Relaxed point defects in RbTe2Sc2Sb2Li3 (R3m)

Each is one defect in a periodic cell, named by the atoms that it adds and removes. Nearby atoms may have rearranged, and its site needn't be the most stable one. Unless it was free, the lattice is the bulk crystal's, which may come from another functional.

Sc in place of one Sb atom (Li21Rb7Sb13Sc15Te14, charge +2, atomic moments summing to 1.3 μB), relaxed in r2SCAN+rVV10:
70
Lattice="-10.9435 3.791 0 -2.1887 11.3729 0 -2.1887 -1.2637 -15.2932" pbc="T T T"
Rb -4.376 10.006 -15.254
Rb -4.379 2.53 -15.182
Rb -8.826 2.574 -15.243
Rb -13.058 10.144 -15.25
Te -6.58 1.262 -12.716
Te -13.128 5.012 -12.729
Te -8.761 5.076 -12.725
Te -4.388 5.083 -12.731
Te -10.911 8.84 -12.745
Te -6.581 8.835 -12.748
Te -13.137 12.621 -12.69
Sc -10.948 3.778 -11.182
Sc -6.57 3.816 -11.186
Sc -13.123 7.582 -11.231
Sc -8.729 7.598 -11.181
Sc -4.407 7.596 -11.17
Sc -6.569 11.345 -11.183
Sc -10.918 11.359 -11.177
Sb -4.369 2.539 -9.561
Sb -10.95 6.322 -9.555
Sb -13.124 10.094 -9.556
Sb -8.751 2.531 -9.548
Sb -6.578 6.36 -9.428
Sb -8.716 10.101 -9.432
Sb -4.404 10.086 -9.432
Li -6.563 1.312 -8.802
Li -2.191 1.271 -8.821
Li -8.794 5.034 -8.806
Li -4.374 5.051 -8.816
Li -10.949 8.841 -8.8
Li -13.094 12.606 -8.811
Li -6.566 8.85 -8.651
Li -11.055 3.711 -7.753
Li -2.195 3.794 -7.83
Li -8.83 7.533 -7.82
Li -4.295 7.526 -7.791
Li -6.568 11.476 -7.798
Li -6.578 3.938 -7.721
Li -10.814 11.313 -7.727
Li -8.758 2.521 -6.78
Li -4.389 2.581 -6.783
Li -10.978 6.294 -6.786
Li -13.088 10.085 -6.778
Li -6.571 6.688 -6.376
Li -8.436 9.927 -6.374
Li -4.703 9.927 -6.406
Sb -13.129 12.626 -5.954
Sb -2.21 1.266 -5.943
Sb -8.758 5.04 -5.947
Sb -4.375 5.074 -5.94
Sb -10.929 8.838 -5.929
Sb -8.759 12.638 -5.946
Sc -10.913 3.763 -4.303
Sc -6.616 3.772 -4.293
Sc -2.183 3.784 -4.271
Sc -10.947 11.424 -4.295
Sc -9.211 7.308 -4.207
Sc -3.92 7.328 -4.212
Sc -6.566 11.911 -4.212
Sc -6.564 8.854 -3.965
Te -6.578 6.33 -2.77
Te -8.743 10.123 -2.767
Te -4.38 10.095 -2.747
Te -10.944 13.903 -2.683
Te -4.409 2.786 -2.548
Te -11.141 6.158 -2.539
Te -1.966 6.229 -2.549
Rb -4.377 7.549 -0.004
Rb -8.792 7.575 -0.002
Rb -6.547 11.418 -0.007

Sc in place of one Sb atom (Li21Rb7Sb13Sc15Te14, charge +4), loosely relaxed in r2SCAN+rVV10:
70
Lattice="-10.9435 3.791 0 -2.1887 11.3729 0 -2.1887 -1.2637 -15.2932" pbc="T T T"
Rb -8.811 2.526 -15.195
Rb -4.38 2.528 -15.176
Rb -11.017 6.288 -15.198
Rb -6.519 6.266 -15.207
Rb -13.109 10.162 -15.201
Rb -8.742 10.197 -15.209
Rb -15.285 13.84 -15.208
Te -6.582 1.274 -12.689
Te -13.14 5.013 -12.696
Te -8.766 5.069 -12.712
Te -4.387 5.061 -12.698
Te -10.927 8.848 -12.725
Te -6.582 8.835 -12.739
Te -13.136 12.627 -12.684
Sc -10.943 3.781 -11.188
Sc -6.574 3.811 -11.189
Sc -13.12 7.583 -11.234
Sc -8.736 7.596 -11.215
Sc -4.399 7.593 -11.202
Sc -6.575 11.349 -11.209
Sc -10.924 11.367 -11.183
Sb -4.368 2.536 -9.553
Sb -10.945 6.325 -9.55
Sb -8.751 2.534 -9.537
Sb -13.125 10.1 -9.549
Sb -6.576 6.352 -9.425
Sb -8.727 10.105 -9.429
Sb -4.394 10.093 -9.425
Li -2.183 1.278 -8.853
Li -6.566 8.851 -8.907
Li -6.569 1.311 -8.839
Li -8.791 5.032 -8.836
Li -4.371 5.045 -8.849
Li -10.957 8.844 -8.836
Li -13.089 12.614 -8.847
Li -2.195 3.793 -7.872
Li -8.836 7.54 -7.943
Li -4.284 7.527 -7.928
Li -6.567 11.483 -7.93
Li -11.058 3.718 -7.794
Li -6.567 3.932 -7.772
Li -10.816 11.303 -7.77
Li -8.758 2.519 -6.789
Li -4.388 2.57 -6.781
Li -10.97 6.293 -6.791
Li -13.093 10.09 -6.78
Li -6.558 6.731 -6.374
Li -8.394 9.894 -6.364
Li -4.758 9.901 -6.385
Sb -13.173 12.65 -5.954
Sb -2.206 1.234 -5.935
Sb -8.713 5.065 -5.948
Sb -4.392 5.085 -5.93
Sb -10.908 8.851 -5.922
Sb -8.758 12.587 -5.949
Sc -6.609 3.678 -4.32
Sc -10.828 3.809 -4.327
Sc -2.192 3.779 -4.288
Sc -11.027 11.469 -4.317
Sc -9.227 7.316 -4.206
Sc -3.921 7.324 -4.211
Sc -6.564 11.908 -4.219
Sc -6.568 8.852 -3.266
Te -6.555 6.248 -2.792
Te -8.825 10.155 -2.797
Te -4.319 10.153 -2.772
Te -10.941 13.907 -2.679
Te -4.39 2.763 -2.559
Te -11.13 6.184 -2.561
Te -1.984 6.218 -2.563

Sc in place of one Sb atom (Li21Rb7Sb13Sc15Te14, charge +3, atomic moments summing to 0.6 μB), relaxed in r2SCAN+rVV10:
70
Lattice="-10.9435 3.791 0 -2.1887 11.3729 0 -2.1887 -1.2637 -15.2932" pbc="T T T"
Rb -10.986 6.309 -15.274
Rb -6.562 6.283 -15.281
Rb -8.742 10.158 -15.283
Rb -4.378 2.532 -15.17
Rb -8.828 2.57 -15.229
Rb -4.368 10.007 -15.237
Rb -13.064 10.15 -15.237
Te -6.582 1.259 -12.707
Te -13.126 5.013 -12.718
Te -8.751 5.073 -12.717
Te -4.387 5.078 -12.722
Te -10.912 8.847 -12.735
Te -6.582 8.836 -12.743
Te -13.137 12.633 -12.679
Sc -10.934 3.792 -11.18
Sc -6.568 3.8 -11.185
Sc -13.122 7.58 -11.227
Sc -8.74 7.592 -11.192
Sc -4.401 7.589 -11.183
Sc -10.932 11.367 -11.174
Sc -6.57 11.354 -11.195
Sb -4.37 2.537 -9.552
Sb -8.748 2.535 -9.532
Sb -10.947 6.324 -9.543
Sb -13.122 10.093 -9.544
Sb -6.577 6.361 -9.411
Sb -8.716 10.101 -9.414
Sb -4.408 10.084 -9.417
Li -6.566 1.31 -8.806
Li -2.187 1.273 -8.83
Li -8.791 5.035 -8.807
Li -4.373 5.047 -8.825
Li -10.952 8.843 -8.8
Li -13.093 12.611 -8.829
Li -6.568 8.848 -8.741
Li -8.843 7.532 -7.856
Li -11.045 3.716 -7.776
Li -2.197 3.791 -7.846
Li -4.271 7.516 -7.848
Li -6.567 11.494 -7.848
Li -6.571 3.919 -7.743
Li -10.828 11.324 -7.745
Li -8.756 2.527 -6.772
Li -4.386 2.581 -6.779
Li -10.984 6.289 -6.781
Li -13.081 10.077 -6.773
Li -6.56 6.652 -6.427
Li -4.69 9.928 -6.436
Li -8.467 9.955 -6.406
Sb -2.215 1.257 -5.935
Sb -8.761 5.047 -5.927
Sb -4.374 5.076 -5.933
Sb -10.926 8.83 -5.907
Sb -13.13 12.624 -5.95
Sb -8.756 12.643 -5.934
Sc -10.911 3.755 -4.306
Sc -6.613 3.769 -4.288
Sc -2.196 3.788 -4.267
Sc -10.943 11.43 -4.287
Sc -9.239 7.296 -4.198
Sc -3.901 7.319 -4.214
Sc -6.565 11.928 -4.211
Sc -6.549 8.863 -3.878
Te -6.586 6.341 -2.765
Te -8.746 10.109 -2.76
Te -4.377 10.095 -2.728
Te -10.944 13.904 -2.685
Te -11.145 6.159 -2.554
Te -4.414 2.781 -2.55
Te -1.963 6.226 -2.546

Sc in place of one Sb atom (Li21Rb7Sb13Sc15Te14, charge +1, atomic moments summing to 1.9 μB), loosely relaxed in r2SCAN+rVV10:
70
Lattice="-10.9435 3.791 0 -2.1887 11.3729 0 -2.1887 -1.2637 -15.2932" pbc="T T T"
Rb -8.835 2.579 -15.264
Rb -4.379 10.013 -15.28
Rb -13.067 10.147 -15.263
Rb -4.388 2.53 -15.201
Te -10.914 8.839 -12.754
Te -6.579 8.833 -12.761
Te -6.586 1.258 -12.726
Te -13.127 5.011 -12.74
Te -8.762 5.078 -12.742
Te -4.391 5.084 -12.74
Te -13.137 12.623 -12.703
Sc -10.945 3.777 -11.181
Sc -6.572 3.814 -11.187
Sc -13.124 7.58 -11.226
Sc -8.73 7.599 -11.181
Sc -4.403 7.595 -11.17
Sc -6.569 11.345 -11.181
Sc -10.921 11.356 -11.174
Sb -8.749 2.528 -9.557
Sb -4.366 2.535 -9.569
Sb -10.946 6.321 -9.562
Sb -13.124 10.093 -9.562
Sb -6.576 6.358 -9.44
Sb -8.712 10.099 -9.442
Sb -4.398 10.084 -9.443
Li -6.561 1.311 -8.796
Li -2.187 1.271 -8.814
Li -8.791 5.029 -8.803
Li -4.371 5.048 -8.809
Li -10.948 8.84 -8.801
Li -13.085 12.601 -8.797
Li -6.56 8.847 -8.647
Li -2.197 3.797 -7.806
Li -8.828 7.533 -7.805
Li -4.292 7.525 -7.771
Li -6.57 11.474 -7.781
Li -11.058 3.704 -7.726
Li -6.574 3.946 -7.693
Li -10.799 11.302 -7.69
Li -8.755 2.516 -6.776
Li -4.392 2.581 -6.776
Li -10.977 6.293 -6.781
Li -13.089 10.091 -6.76
Li -4.696 9.923 -6.379
Li -6.566 6.691 -6.342
Li -8.424 9.918 -6.33
Sb -2.211 1.27 -5.953
Sb -8.754 5.036 -5.966
Sb -4.365 5.07 -5.956
Sb -13.113 12.624 -5.962
Sb -8.756 12.631 -5.958
Sb -10.929 8.837 -5.945
Sc -10.926 3.768 -4.3
Sc -6.609 3.782 -4.294
Sc -2.177 3.808 -4.269
Sc -10.947 11.392 -4.286
Sc -9.189 7.306 -4.239
Sc -3.949 7.356 -4.215
Sc -6.563 11.889 -4.231
Sc -6.568 8.858 -3.971
Te -6.592 6.317 -2.771
Te -8.75 10.121 -2.703
Te -4.377 10.121 -2.747
Te -10.948 13.897 -2.691
Te -4.418 2.776 -2.556
Te -11.133 6.191 -2.541
Te -1.99 6.235 -2.528
Rb -8.797 7.578 -0.025
Rb -4.388 7.554 -0.03
Rb -6.556 11.424 -0.028

Sc in place of one Rb atom (Li21Rb6Sb14Sc15Te14, charge +2), relaxed in r2SCAN+rVV10:
70
Lattice="-10.9435 3.791 0 -2.1887 11.3729 0 -2.1887 -1.2637 -15.2932" pbc="T T T"
Rb -4.422 2.525 -15.225
Rb -8.736 2.572 -15.219
Rb -10.901 6.331 -15.224
Rb -6.536 6.287 -15.217
Rb -13.151 10.064 -15.227
Rb -8.784 10.143 -15.225
Te -13.139 4.942 -12.825
Te -6.489 8.891 -12.814
Te -13.226 12.68 -12.827
Te -6.587 1.265 -12.683
Te -4.381 5.032 -12.675
Te -8.748 5.063 -12.683
Te -10.949 8.84 -12.696
Sc -10.961 3.779 -11.207
Sc -6.57 3.79 -11.157
Sc -13.125 7.532 -11.202
Sc -8.713 7.615 -11.193
Sc -4.373 7.605 -11.198
Sc -10.975 11.392 -11.196
Sc -6.55 11.357 -11.195
Sb -8.773 2.525 -9.499
Sb -4.368 2.51 -9.495
Sb -10.943 6.313 -9.52
Sb -6.562 6.347 -9.494
Sb -13.126 10.11 -9.516
Sb -8.752 10.117 -9.498
Sb -4.376 10.108 -9.495
Li -8.752 5.059 -8.76
Li -4.377 5.052 -8.771
Li -6.576 1.271 -8.715
Li -2.185 1.256 -8.728
Li -10.946 8.837 -8.733
Li -6.565 8.858 -8.694
Li -13.14 12.626 -8.73
Li -10.935 3.788 -7.794
Li -2.197 3.782 -7.753
Li -6.567 3.809 -7.717
Li -8.77 7.584 -7.743
Li -4.371 7.573 -7.745
Li -10.94 11.378 -7.746
Li -6.565 11.371 -7.736
Li -8.767 2.535 -6.668
Li -4.396 2.514 -6.662
Li -10.956 6.3 -6.683
Li -6.569 6.353 -6.659
Li -13.115 10.095 -6.675
Li -4.361 10.112 -6.672
Li -8.757 10.107 -6.637
Sb -4.381 5.053 -5.863
Sb -2.204 1.26 -5.818
Sb -8.756 5.066 -5.825
Sb -10.947 8.793 -5.801
Sb -6.531 8.874 -5.79
Sb -13.128 12.619 -5.82
Sb -8.797 12.652 -5.789
Sc -10.948 3.788 -4.341
Sc -2.26 3.794 -4.201
Sc -6.536 3.857 -4.195
Sc -4.348 7.53 -4.201
Sc -8.671 7.617 -4.19
Sc -10.97 11.274 -4.199
Sc -6.633 11.433 -4.189
Te -4.41 2.548 -2.609
Te -2.188 6.287 -2.609
Te -6.537 6.355 -2.605
Te -8.756 10.116 -2.594
Te -10.94 6.158 -2.467
Te -4.228 10.192 -2.459
Te -11.074 13.987 -2.473
Sc -10.929 3.797 -0.936

Sc in place of one Li atom (Li20Rb7Sb14Sc15Te14, charge +2), relaxed in r2SCAN+rVV10:
70
Lattice="-10.9435 3.791 0 -2.1887 11.3729 0 -2.1887 -1.2637 -15.2932" pbc="T T T"
Te -6.566 1.239 -12.697
Te -8.747 5.042 -12.705
Te -13.109 5.072 -12.696
Te -4.399 5.061 -12.696
Te -10.964 8.834 -12.708
Te -6.566 8.858 -12.725
Te -13.127 12.643 -12.73
Sc -4.331 0.024 -11.18
Sc -6.563 3.75 -11.181
Sc -10.917 3.771 -11.194
Sc -13.165 7.607 -11.182
Sc -8.75 7.585 -11.242
Sc -4.361 7.614 -11.19
Sc -10.965 11.368 -11.191
Sb -8.744 2.478 -9.524
Sb -4.373 2.531 -9.512
Sb -10.905 6.341 -9.466
Sb -6.6 6.337 -9.463
Sb -13.171 10.132 -9.519
Sb -8.749 10.072 -9.465
Sb -4.332 10.149 -9.521
Li -8.754 4.934 -8.811
Li -11.044 8.904 -8.813
Li -6.463 8.903 -8.818
Li -6.55 1.249 -8.718
Li -2.183 1.285 -8.714
Li -4.393 5.052 -8.724
Li -13.13 12.641 -8.709
Li -10.962 3.78 -7.68
Li -6.554 3.775 -7.69
Li -2.212 3.803 -7.688
Sc -8.753 7.583 -7.69
Li -4.357 7.574 -7.704
Li -10.95 11.393 -7.697
Li -6.551 11.383 -7.694
Li -8.768 2.543 -6.674
Li -4.376 2.524 -6.68
Li -13.115 10.115 -6.667
Li -4.381 10.09 -6.673
Li -11.046 6.263 -6.575
Li -6.464 6.26 -6.57
Li -8.757 10.229 -6.575
Sb -2.229 1.228 -5.87
Sb -4.335 5.032 -5.875
Sb -8.76 5.092 -5.927
Sb -10.912 8.827 -5.927
Sb -6.603 8.824 -5.93
Sb -13.134 12.636 -5.881
Sb -8.762 12.686 -5.872
Sc -10.988 3.767 -4.206
Sc -6.542 3.796 -4.199
Sc -2.203 3.762 -4.2
Sc -4.342 7.56 -4.207
Sc -10.944 11.42 -4.208
Sc -6.588 11.394 -4.195
Sc -8.758 7.581 -4.149
Te -10.949 6.304 -2.656
Te -6.547 6.327 -2.659
Te -2.165 6.307 -2.677
Te -8.763 10.119 -2.654
Te -4.397 10.096 -2.673
Te -10.941 13.93 -2.671
Te -4.372 2.528 -2.647
Rb -0.018 0.008 -0.018
Rb -6.559 3.797 -0.006
Rb -2.182 3.796 0.001
Rb -8.746 7.581 -0.014
Rb -4.371 7.589 -0.017
Rb -10.949 11.376 -0.016
Rb -6.575 11.357 -0.008

Sc in place of one Li atom (Li20Rb7Sb14Sc15Te14, charge +1, atomic moments summing to 0.7 μB), loosely relaxed in r2SCAN+rVV10:
70
Lattice="-10.9435 3.791 0 -2.1887 11.3729 0 -2.1887 -1.2637 -15.2932" pbc="T T T"
Te -6.568 1.239 -12.7
Te -13.112 5.068 -12.698
Te -8.749 5.051 -12.704
Te -4.399 5.061 -12.698
Te -10.958 8.837 -12.708
Te -6.567 8.854 -12.712
Te -13.129 12.638 -12.724
Sc -10.916 3.788 -11.188
Sc -6.571 3.767 -11.178
Sc -13.153 7.599 -11.18
Sc -4.378 7.613 -11.19
Sc -10.958 11.361 -11.187
Sc -6.533 11.379 -11.177
Sc -8.75 7.589 -11.141
Sb -8.747 2.481 -9.527
Sb -4.372 2.533 -9.519
Sb -10.928 6.32 -9.467
Sb -6.572 6.324 -9.458
Sb -13.167 10.134 -9.527
Sb -8.742 10.105 -9.468
Sb -4.336 10.136 -9.523
Li -8.753 4.939 -8.81
Li -11.033 8.899 -8.83
Li -6.47 8.9 -8.814
Li -6.547 1.267 -8.717
Li -2.194 1.273 -8.713
Li -4.378 5.047 -8.72
Li -13.13 12.638 -8.71
Li -10.955 3.782 -7.688
Li -6.558 3.782 -7.69
Li -2.201 3.803 -7.692
Sc -8.755 7.583 -7.699
Li -4.364 7.573 -7.7
Li -10.947 11.384 -7.702
Li -6.554 11.382 -7.696
Li -8.77 2.526 -6.678
Li -4.376 2.528 -6.683
Li -13.127 10.118 -6.674
Li -4.371 10.101 -6.677
Li -11.038 6.265 -6.579
Li -6.474 6.265 -6.562
Li -8.755 10.224 -6.582
Sb -2.226 1.238 -5.869
Sb -4.338 5.032 -5.869
Sb -8.764 5.063 -5.928
Sb -10.934 8.839 -5.935
Sb -6.581 8.843 -5.928
Sb -13.136 12.631 -5.878
Sb -8.758 12.683 -5.87
Sc -10.975 3.785 -4.21
Sc -6.55 3.802 -4.203
Sc -2.187 3.763 -4.2
Sc -8.757 7.577 -4.245
Sc -4.355 7.566 -4.211
Sc -10.938 11.404 -4.213
Sc -6.591 11.382 -4.202
Te -10.941 6.317 -2.651
Te -6.556 6.333 -2.651
Te -2.171 6.315 -2.66
Te -8.76 10.111 -2.652
Te -4.4 10.095 -2.661
Te -10.943 13.924 -2.654
Te -4.376 2.527 -2.628
Rb -0.012 0.008 -0.022
Rb -6.557 3.796 -0.014
Rb -2.186 3.795 -0.005
Rb -8.744 7.582 -0.024
Rb -4.375 7.585 -0.021
Rb -10.947 11.376 -0.011
Rb -6.58 11.356 -0.007

Te in place of one Sb atom (Li48Rb16Sb31Sc32Te33, charge +1), relaxed in r2SCAN+rVV10:
160
Lattice="-17.5097 0 0 -8.7548 -15.1638 0 -8.7548 5.0546 15.2932" pbc="T T T"
Rb -8.756 -15.159 0
Rb -19.697 -11.365 0.003
Rb -15.325 -11.365 0.003
Rb -10.935 -11.361 0.005
Rb -6.579 -11.361 0.005
Rb -17.511 -7.58 0.002
Rb -15.311 -3.78 0.005
Rb -2.202 -3.78 0.004
Rb -13.134 -0.011 0.005
Rb -4.381 -0.009 0.006
Te -26.263 -12.636 2.566
Te -21.886 -12.637 2.561
Te -17.508 -12.638 2.562
Te -13.128 -12.637 2.561
Te -24.076 -8.843 2.566
Te -19.698 -8.844 2.561
Te -15.317 -8.844 2.56
Te -10.939 -8.843 2.567
Te -21.888 -5.053 2.566
Te -17.507 -5.051 2.563
Te -13.127 -5.054 2.568
Te -8.752 -5.054 2.57
Te -19.696 -1.262 2.565
Te -15.32 -1.263 2.567
Te -10.94 -1.266 2.567
Te -6.565 -1.266 2.568
Sc -26.263 -10.116 4.123
Sc -21.883 -10.113 4.117
Sc -17.507 -10.108 4.119
Sc -13.132 -10.113 4.118
Sc -24.067 -6.321 4.113
Sc -19.692 -6.317 4.118
Sc -15.323 -6.318 4.119
Sc -10.946 -6.321 4.115
Sc -21.878 -2.523 4.123
Sc -17.508 -2.524 4.123
Sc -13.137 -2.523 4.123
Sc -8.753 -2.52 4.115
Sc -19.695 1.264 4.123
Sc -15.322 1.263 4.122
Sc -10.944 1.267 4.118
Sc -6.562 1.268 4.119
Sb -28.454 -11.375 5.782
Sb -24.076 -11.377 5.782
Sb -19.699 -11.373 5.779
Sb -15.321 -11.373 5.779
Sb -26.263 -7.58 5.797
Sb -21.885 -7.583 5.778
Sb -17.51 -7.582 5.779
Sb -13.134 -7.583 5.779
Sb -24.076 -3.793 5.796
Sb -19.695 -3.79 5.783
Sb -15.323 -3.79 5.782
Sb -10.941 -3.793 5.798
Sb -21.886 0.001 5.782
Sb -17.51 0 5.783
Sb -13.135 0.001 5.782
Sb -8.756 0.002 5.779
Li -8.754 -5.054 6.546
Li -26.265 -12.639 6.572
Li -21.887 -12.636 6.567
Li -17.51 -12.634 6.569
Li -13.133 -12.636 6.567
Li -24.071 -8.858 6.562
Li -10.947 -8.857 6.563
Li -19.696 -8.846 6.568
Li -15.323 -8.846 6.569
Li -21.874 -5.052 6.562
Li -17.509 -5.054 6.567
Li -13.144 -5.052 6.562
Li -19.696 -1.262 6.572
Li -15.324 -1.262 6.573
Li -10.951 -1.255 6.562
Li -6.559 -1.256 6.562
Li -24.027 -6.348 7.524
Li -10.992 -6.346 7.531
Li -8.757 -2.468 7.539
Li -26.265 -10.118 7.596
Li -21.883 -10.112 7.593
Li -17.51 -10.108 7.597
Li -13.137 -10.112 7.593
Li -19.693 -6.32 7.593
Li -15.326 -6.32 7.594
Li -21.88 -2.523 7.595
Li -17.51 -2.526 7.601
Li -13.14 -2.523 7.595
Li -19.699 1.263 7.601
Li -15.323 1.264 7.601
Li -10.945 1.27 7.593
Li -6.567 1.269 7.593
Li -28.454 -11.37 8.625
Li -24.077 -11.37 8.625
Li -19.697 -11.371 8.619
Li -15.323 -11.372 8.619
Li -26.264 -7.591 8.62
Li -21.875 -7.588 8.617
Li -17.51 -7.584 8.62
Li -13.145 -7.589 8.618
Li -24.067 -3.787 8.618
Li -19.701 -3.792 8.625
Li -15.318 -3.793 8.626
Li -10.952 -3.786 8.619
Li -21.891 -0.002 8.625
Li -17.51 0 8.627
Li -13.13 -0.001 8.625
Li -8.755 0.016 8.618
Sb -28.458 -8.837 9.417
Sb -24.069 -8.836 9.418
Sb -19.695 -8.847 9.417
Sb -15.324 -8.847 9.417
Te -26.263 -5.053 9.419
Sb -21.892 -5.063 9.417
Sb -17.51 -5.054 9.412
Sb -13.126 -5.064 9.417
Sb -24.087 -1.264 9.417
Sb -19.7 -1.264 9.417
Sb -15.319 -1.265 9.418
Sb -10.932 -1.263 9.418
Sb -21.888 2.527 9.411
Sb -17.51 2.53 9.417
Sb -13.132 2.528 9.412
Sb -8.755 2.532 9.418
Sc -30.658 -10.132 11.071
Sc -26.267 -10.115 11.077
Sc -21.877 -10.131 11.071
Sc -17.512 -10.11 11.072
Sc -28.562 -6.38 11.124
Sc -23.973 -6.378 11.124
Sc -19.677 -6.319 11.071
Sc -15.348 -6.32 11.071
Sc -21.886 -2.526 11.078
Sc -17.513 -2.526 11.078
Sc -13.139 -2.526 11.078
Sc -26.266 -2.41 11.124
Sc -24.067 1.284 11.071
Sc -19.7 1.261 11.078
Sc -15.327 1.261 11.078
Sc -10.958 1.284 11.071
Te -26.266 -7.558 12.622
Te -28.435 -3.803 12.623
Te -24.095 -3.802 12.627
Te -19.705 -3.795 12.649
Te -15.319 -3.796 12.649
Te -21.896 -0.002 12.648
Te -13.13 -0.001 12.648
Te -19.702 3.795 12.648
Te -15.322 3.795 12.649
Te -30.671 -7.6 12.669
Te -21.86 -7.599 12.669
Te -17.511 -7.585 12.655
Te -26.266 0.031 12.667
Te -17.513 -0.001 12.65
Te -24.08 3.792 12.656
Te -10.943 3.793 12.656
Rb -26.267 -10.096 15.282
Rb -21.895 -2.526 15.283
Rb -17.512 -2.52 15.287
Rb -13.127 -2.526 15.282
Rb -19.699 1.268 15.286
Rb -15.325 1.267 15.287

One Li vacancy (Li47Rb16Sb32Sc32Te32, charge -1), relaxed in r2SCAN+rVV10:
159
Lattice="-17.5097 0 0 -8.7548 -15.1638 0 -8.7548 5.0546 15.2932" pbc="T T T"
Rb -15.325 -11.367 -0.001
Te -21.9 -12.643 2.537
Te -17.507 -12.638 2.546
Te -13.118 -12.643 2.539
Te -19.7 -8.844 2.548
Te -15.316 -8.844 2.547
Te -17.509 -5.04 2.537
Te -26.263 -12.634 2.56
Te -24.077 -8.84 2.564
Te -10.941 -8.842 2.564
Te -21.892 -5.054 2.562
Te -13.125 -5.055 2.563
Te -8.756 -5.052 2.587
Te -19.7 -1.262 2.559
Te -15.317 -1.264 2.559
Te -10.939 -1.268 2.563
Te -6.569 -1.266 2.563
Sc -26.263 -10.107 4.128
Sc -21.877 -10.115 4.118
Sc -17.507 -10.108 4.13
Sc -13.14 -10.116 4.121
Sc -24.057 -6.327 4.142
Sc -19.686 -6.319 4.118
Sc -15.329 -6.32 4.119
Sc -10.96 -6.329 4.142
Sc -21.886 -2.525 4.128
Sc -17.508 -2.528 4.121
Sc -13.13 -2.527 4.127
Sc -8.752 -2.505 4.142
Sc -19.699 1.267 4.123
Sc -15.317 1.266 4.121
Sc -10.944 1.276 4.118
Sc -6.562 1.277 4.12
Sb -19.727 -11.387 5.727
Sb -15.295 -11.387 5.73
Sb -17.51 -7.549 5.727
Sb -28.453 -11.372 5.781
Sb -24.077 -11.372 5.78
Sb -26.265 -7.586 5.792
Sb -21.842 -7.608 5.8
Sb -13.177 -7.607 5.8
Sb -24.071 -3.788 5.793
Sb -19.699 -3.789 5.78
Sb -15.321 -3.79 5.78
Sb -10.948 -3.789 5.791
Sb -21.887 0.002 5.781
Sb -17.51 0.001 5.78
Sb -13.133 -0.001 5.779
Sb -8.755 0.054 5.8
Li -26.265 -12.635 6.571
Li -21.886 -12.637 6.569
Li -13.133 -12.633 6.57
Li -24.061 -8.845 6.576
Li -10.96 -8.845 6.578
Li -21.879 -5.068 6.577
Li -17.511 -5.054 6.568
Li -13.14 -5.067 6.577
Li -8.755 -5.054 6.577
Li -19.7 -1.263 6.57
Li -15.321 -1.263 6.57
Li -10.935 -1.25 6.575
Li -6.574 -1.248 6.578
Li -17.511 -12.476 6.661
Li -19.559 -8.926 6.663
Li -15.458 -8.923 6.661
Li -26.265 -10.109 7.605
Li -21.856 -10.111 7.598
Li -13.169 -10.106 7.616
Li -24.071 -6.321 7.61
Li -19.681 -6.349 7.601
Li -15.34 -6.342 7.605
Li -10.948 -6.32 7.61
Li -21.887 -2.527 7.606
Li -17.511 -2.531 7.601
Li -13.132 -2.527 7.605
Li -8.754 -2.522 7.61
Li -19.703 1.267 7.601
Li -15.317 1.267 7.6
Li -10.923 1.289 7.605
Li -6.584 1.299 7.607
Li -19.562 -11.294 8.545
Li -15.461 -11.291 8.546
Li -17.509 -7.741 8.546
Li -28.469 -11.372 8.628
Li -24.061 -11.373 8.627
Li -26.265 -7.583 8.633
Li -21.885 -7.585 8.635
Li -13.134 -7.58 8.636
Li -24.075 -3.791 8.634
Li -19.691 -3.805 8.627
Li -15.33 -3.803 8.627
Li -10.944 -3.79 8.632
Li -21.896 0.015 8.627
Li -17.51 0.001 8.627
Li -13.125 0.014 8.626
Li -8.753 0.001 8.636
Sb -28.453 -8.845 9.422
Sb -24.076 -8.846 9.421
Sb -26.264 -5.055 9.422
Sb -21.887 -5.056 9.421
Sb -17.51 -5.108 9.403
Sb -13.132 -5.053 9.421
Sb -24.075 -1.264 9.422
Sb -19.703 -1.266 9.409
Sb -15.317 -1.265 9.409
Sb -10.943 -1.264 9.421
Sb -17.51 2.532 9.41
Sb -21.934 2.555 9.403
Sb -13.087 2.554 9.403
Sb -19.724 -8.832 9.478
Sb -15.294 -8.83 9.477
Sb -8.755 2.496 9.477
Sc -30.654 -10.103 11.085
Sc -26.267 -10.11 11.073
Sc -21.88 -10.104 11.082
Sc -17.511 -10.111 11.075
Sc -28.459 -6.32 11.079
Sc -24.075 -6.322 11.078
Sc -19.703 -6.331 11.083
Sc -15.322 -6.33 11.084
Sc -26.267 -2.526 11.079
Sc -21.89 -2.529 11.073
Sc -17.513 -2.549 11.058
Sc -13.135 -2.527 11.072
Sc -24.088 1.267 11.083
Sc -19.72 1.273 11.06
Sc -15.306 1.274 11.059
Sc -10.935 1.267 11.082
Te -15.326 -3.784 12.65
Te -17.511 -0.001 12.626
Te -13.138 0.001 12.649
Te -19.697 3.786 12.649
Te -15.325 3.787 12.649
Te -30.629 -7.575 12.677
Te -26.265 -7.582 12.651
Te -21.901 -7.575 12.676
Te -17.51 -7.58 12.668
Te -28.455 -3.79 12.652
Te -24.077 -3.792 12.652
Te -19.696 -3.786 12.651
Te -26.263 -0.014 12.676
Te -21.883 -0.001 12.65
Te -24.075 3.79 12.669
Te -10.945 3.79 12.668
Rb -26.267 -10.105 15.288
Rb -17.511 -10.104 15.288
Rb -28.451 -6.312 15.291
Rb -19.698 -6.307 15.288
Rb -15.324 -6.306 15.288
Rb -26.266 -2.527 15.291
Rb -21.887 -2.522 15.289
Rb -17.513 -2.503 15.29
Rb -13.136 -2.521 15.289
Rb -24.069 1.266 15.287
Rb -19.684 1.26 15.287
Rb -15.338 1.26 15.288
Rb -10.953 1.266 15.288
Rb -21.884 5.054 15.288
Rb -13.139 5.054 15.289
